Relaxed point defects in Sm4N2Se3 (C2/m)

Each is one defect in a periodic cell, named by the atoms that it adds and removes. Nearby atoms may have rearranged, and its site needn't be the most stable one. Unless it was free, the lattice is the bulk crystal's, which may come from another functional.

One interstitial H atom (HN12Se18Sm24, charge +1), loosely relaxed in r2SCAN:
55
Lattice="6.7445 0 -8.0952 6.8713 0 8.0383 0 -12.0754 0" pbc="T T T"
Se 6.761 -12.074 -8.066
N 6.341 -10.065 -5.169
Sm 7.688 -8.031 -5.214
N 6.351 -6.037 -5.192
Sm 7.688 -4.044 -5.214
N 6.342 -2.009 -5.168
Sm 7.634 0.001 -5.173
Sm 5.832 -9.908 -2.965
N 7.209 -8.03 -2.963
Sm 5.879 -6.038 -2.953
N 7.209 -4.045 -2.963
Sm 5.828 -2.171 -2.966
N 7.178 -12.074 -2.861
H 6.499 -0.004 -2.07
Se 3.807 -12.074 -1.871
Se 10.57 -10.066 -1.899
Se 3.754 -8.037 -1.882
Se 10.578 -6.036 -1.898
Se 3.755 -4.038 -1.876
Se 10.571 -2.007 -1.899
Sm 1.803 -10.073 -1.216
Sm 8.602 -8.033 -1.239
Sm 1.779 -6.038 -1.217
Sm 8.603 -4.039 -1.239
Sm 1.804 -2 -1.215
Sm 8.749 0.001 -1.089
Se 6.808 -10.07 -0.05
Se 6.808 -2.003 -0.052
Se 6.798 -6.036 -0.035
Sm 11.829 -10.053 1.148
Sm 11.818 -6.037 1.145
Sm 11.83 -2.022 1.148
Sm 5.01 -8.056 1.186
Sm 5.009 -4.017 1.186
Sm 4.998 -0.001 1.198
Se 9.846 -8.054 1.796
Se 3.039 -6.038 1.821
Se 9.847 -4.022 1.798
Se 9.842 -0.001 1.777
Se 3.025 -10.068 1.856
Se 3.025 -2.008 1.858
Sm 7.729 -10.056 2.877
N 6.405 -8.054 2.886
Sm 7.729 -6.037 2.873
N 6.404 -4.019 2.886
Sm 7.729 -2.018 2.876
N 6.41 0 2.888
N 7.281 -10.068 5.119
Sm 5.951 -8.05 5.125
N 7.267 -6.037 5.113
Sm 5.95 -4.025 5.125
N 7.282 -2.008 5.119
Sm 5.963 0 5.124
Se 6.873 -8.06 8.034
Se 6.874 -4.015 8.033

One interstitial H atom (HN12Se18Sm24, charge -1), relaxed in r2SCAN:
55
Lattice="6.7445 0 -8.0952 6.8713 0 8.0383 0 -12.0754 0" pbc="T T T"
Se 6.756 -8.043 -8.079
Se 6.745 -0.001 -8.073
Sm 7.69 -8.056 -5.169
N 6.358 -6.037 -5.159
Sm 7.693 -4.018 -5.169
N 6.383 -10.029 -5.145
N 6.381 -2.049 -5.148
Sm 7.765 -0.001 -5.088
H 9.581 0.001 -3.62
Sm 5.846 -10.056 -2.93
N 7.23 -8.039 -2.927
Sm 5.907 -6.036 -2.923
N 7.233 -4.037 -2.927
Sm 5.844 -2.024 -2.932
N 7.018 -0.004 -2.936
Se 3.76 -8.046 -1.869
Se 10.578 -6.04 -1.872
Se 3.756 -4.032 -1.869
Se 3.72 0.001 -1.875
Se 10.675 -9.948 -1.712
Se 10.671 -2.124 -1.715
Sm 8.713 -12.072 -1.541
Sm 1.764 -10.071 -1.222
Sm 8.6 -8.05 -1.208
Sm 1.798 -6.041 -1.202
Sm 8.603 -4.029 -1.207
Sm 1.764 -2.006 -1.222
Se 6.845 -10.091 -0.043
Se 6.817 -6.039 -0.014
Se 0.013 -4.036 0.016
Se 6.843 -1.988 -0.044
Sm 11.837 -10.067 1.208
Sm 5.034 -8.062 1.17
Sm 11.831 -6.04 1.184
Sm 5.033 -4.018 1.17
Sm 11.837 -2.009 1.205
Sm 5.012 0.001 1.164
Se 3.033 -10.036 1.746
Se 3.065 -6.041 1.831
Se 3.036 -2.041 1.75
Se 9.858 -0.002 1.841
Se 9.856 -8.046 1.87
Se 9.858 -4.031 1.868
Sm 7.716 -10.077 2.879
N 6.405 -8.049 2.893
Sm 7.734 -6.037 2.889
N 6.405 -4.026 2.894
Sm 7.718 -2 2.881
N 6.38 -0.001 2.888
N 7.236 -10.071 5.111
Sm 5.95 -8.045 5.139
N 7.287 -6.037 5.125
Sm 5.949 -4.031 5.139
N 7.235 -2.005 5.112
Sm 5.84 0 5.11

One interstitial H atom (HN12Se18Sm24, atomic moments summing to 0.6 μB), loosely relaxed in r2SCAN:
55
Lattice="6.7445 0 -8.0952 6.8713 0 8.0383 0 -12.0754 0" pbc="T T T"
Se 6.749 -0.001 -8.087
N 6.357 -10.05 -5.154
Sm 7.686 -8.049 -5.185
N 6.353 -6.038 -5.17
Sm 7.686 -4.029 -5.185
N 6.356 -2.028 -5.155
Sm 7.686 -0.001 -5.178
H 9.26 -12.062 -3.484
Sm 5.876 -10.015 -2.926
N 7.227 -8.044 -2.939
Sm 5.896 -6.039 -2.932
N 7.228 -4.034 -2.939
Sm 5.875 -2.065 -2.927
N 7.146 -0.004 -2.924
Se 3.776 -8.049 -1.867
Se 10.589 -6.039 -1.879
Se 3.774 -4.03 -1.866
Se 3.79 0 -1.879
Se 10.639 -10.01 -1.795
Se 10.638 -2.066 -1.797
Sm 8.671 -0.001 -1.293
Sm 1.799 -10.074 -1.216
Sm 8.614 -8.045 -1.221
Sm 1.806 -6.039 -1.208
Sm 8.615 -4.032 -1.221
Sm 1.801 -2.003 -1.216
Se 6.826 -10.07 -0.033
Se 0.015 -8.051 0.009
Se 6.814 -6.038 -0.022
Se 0.016 -4.025 0.008
Se 6.825 -2.008 -0.033
Sm 11.834 -10.062 1.179
Sm 5.024 -8.053 1.188
Sm 11.828 -6.038 1.164
Sm 5.024 -4.023 1.188
Sm 11.834 -2.014 1.178
Sm 5.014 -0.001 1.18
Se 3.038 -10.05 1.801
Se 9.851 -8.052 1.819
Se 3.049 -6.039 1.841
Se 9.853 -4.023 1.818
Se 3.039 -2.027 1.803
Se 9.853 -0.002 1.794
Sm 7.733 -10.069 2.881
N 6.414 -8.05 2.896
Sm 7.74 -6.038 2.886
N 6.414 -4.026 2.896
Sm 7.733 -2.008 2.881
N 6.4 -0.001 2.891
N 7.274 -10.072 5.12
Sm 5.962 -8.049 5.137
N 7.289 -6.038 5.125
Sm 5.961 -4.028 5.137
N 7.275 -2.007 5.12
Sm 5.925 -0.002 5.124
